Relaxed structures: P63/mmc GaS(0001) on R-3m Bi2Se3(0001)

4 cells of GaS(0001) on 3 of Bi2Se3(0001), with [2-1-10] along [10-10]; the film is strained by +0.4% and +0.4% in the plane and +0.0% along its normal. The learned potential PET-MAD placed the film on the substrate, for up to three pairs of terminations. DFT then relaxed up to 6 Å on each side of the interface, with the rest of the substrate held and the rest of the film rigid, and the same atoms of each slab alone.

The interface (18 Bi, 24 Ga, 24 S and 27 Se atoms), relaxed in r2SCAN+rVV10:
93
Lattice="0 7.1838 0 -6.2213 -3.5919 0 0 0 64" pbc="T T F"
Se -6.213 -3.585 7.13
Se -4.139 0.007 7.13
Se -2.066 3.599 7.13
Bi -4.141 -2.388 8.669
Bi -6.215 1.204 8.669
Bi -2.067 1.204 8.669
Se -6.216 -1.194 10.605
Se -2.069 -1.194 10.605
Se -4.143 2.398 10.605
Bi -4.148 0 12.524
Bi 0 0 12.524
Bi -2.074 3.592 12.524
Se -4.148 -2.395 14.083
Se -2.074 1.197 14.083
Se 0 4.789 14.083
Se -2.074 -1.197 16.829
Se -4.148 2.395 16.829
Se 0 2.395 16.829
Bi -4.148 0 18.388
Bi 0 0 18.388
Bi -2.074 3.592 18.388
Se -4.148 -2.395 20.324
Se -2.074 1.197 20.324
Se 0 4.789 20.324
Bi -2.074 -1.197 22.259
Bi -4.148 2.395 22.259
Bi 0 2.395 22.259
Se -4.148 0 23.818
Se 0 0 23.818
Se -2.074 3.592 23.818
Se -4.148 -2.395 26.565
Se -2.074 1.197 26.565
Se 0 4.789 26.565
Bi -2.074 -1.197 28.123
Bi -4.148 2.395 28.123
Bi 0 2.395 28.123
Se -6.212 3.584 30.048
Se -2.076 3.599 30.049
Se -4.156 -0.009 30.055
Bi -4.151 -2.396 31.989
Bi -2.075 1.191 31.968
Bi -0.002 4.781 31.987
Se -2.082 -1.179 33.528
Se -4.133 2.369 33.518
Se -0.009 2.388 33.535
S -4.575 -0.406 36.814
S -1.482 1.38 36.816
S -1.463 4.962 36.838
S -4.592 3.198 36.85
Ga -3.549 1.389 37.89
Ga -0.426 3.165 37.888
Ga -3.541 4.989 37.896
Ga -0.448 6.774 37.896
Ga -3.544 1.385 40.329
Ga -0.431 3.177 40.328
Ga -3.543 4.979 40.333
Ga -0.436 6.773 40.333
S -4.581 -0.411 41.394
S -1.47 1.385 41.394
S -4.581 3.181 41.394
S -1.47 4.977 41.394
S -3.546 1.386 44.556
S -0.435 3.182 44.556
S -3.546 4.978 44.556
S -0.435 6.774 44.556
Ga -4.582 -0.409 45.624
Ga -1.471 1.387 45.624
Ga -4.582 3.183 45.624
Ga -1.471 4.979 45.624
Ga -4.579 -0.41 48.062
Ga -1.468 1.386 48.062
Ga -4.579 3.182 48.062
Ga -1.468 4.978 48.062
S -3.542 1.386 49.131
S -0.431 3.182 49.131
S -3.542 4.978 49.131
S -0.431 6.774 49.131
S -4.579 -0.41 52.295
S -1.468 1.386 52.295
S -4.579 3.182 52.295
S -1.468 4.978 52.295
Ga -3.541 1.385 53.364
Ga -0.431 3.181 53.364
Ga -3.541 4.977 53.364
Ga -0.431 6.773 53.364
Ga -3.549 1.385 55.809
Ga -0.438 3.181 55.809
Ga -3.549 4.977 55.809
Ga -0.438 6.773 55.809
S -4.586 -0.41 56.884
S -1.475 1.386 56.884
S -4.586 3.182 56.884
S -1.475 4.978 56.884

The strained slab of P63/mmc GaS(0001) alone (24 Ga and 24 S atoms), relaxed in r2SCAN+rVV10:
48
Lattice="0 7.1838 0 -6.2213 -3.5919 0 0 0 33.6" pbc="T T F"
S -4.584 -0.412 6.761
S -1.473 1.384 6.761
S -4.584 3.18 6.761
S -1.473 4.976 6.761
Ga -3.547 1.383 7.835
Ga -0.437 3.179 7.835
Ga -3.547 4.975 7.835
Ga -0.437 6.771 7.835
Ga -3.54 1.384 10.28
Ga -0.429 3.18 10.28
Ga -3.54 4.976 10.28
Ga -0.429 6.772 10.28
S -4.577 -0.411 11.349
S -1.466 1.385 11.349
S -4.577 3.181 11.349
S -1.466 4.977 11.349
S -3.542 1.387 14.511
S -0.431 3.183 14.511
S -3.542 4.978 14.511
S -0.431 6.774 14.511
Ga -4.578 -0.409 15.579
Ga -1.467 1.387 15.579
Ga -4.578 3.183 15.579
Ga -1.467 4.979 15.579
Ga -4.575 -0.41 18.017
Ga -1.464 1.386 18.017
Ga -4.575 3.182 18.017
Ga -1.464 4.978 18.017
S -3.538 1.387 19.086
S -0.427 3.183 19.086
S -3.538 4.978 19.086
S -0.427 6.774 19.086
S -4.575 -0.409 22.25
S -1.464 1.386 22.25
S -4.575 3.182 22.25
S -1.464 4.978 22.25
Ga -3.537 1.385 23.319
Ga -0.426 3.181 23.319
Ga -3.537 4.977 23.319
Ga -0.426 6.773 23.319
Ga -3.545 1.385 25.764
Ga -0.434 3.181 25.764
Ga -3.545 4.977 25.764
Ga -0.434 6.773 25.764
S -4.582 -0.41 26.838
S -1.471 1.386 26.838
S -4.582 3.182 26.838
S -1.471 4.978 26.838
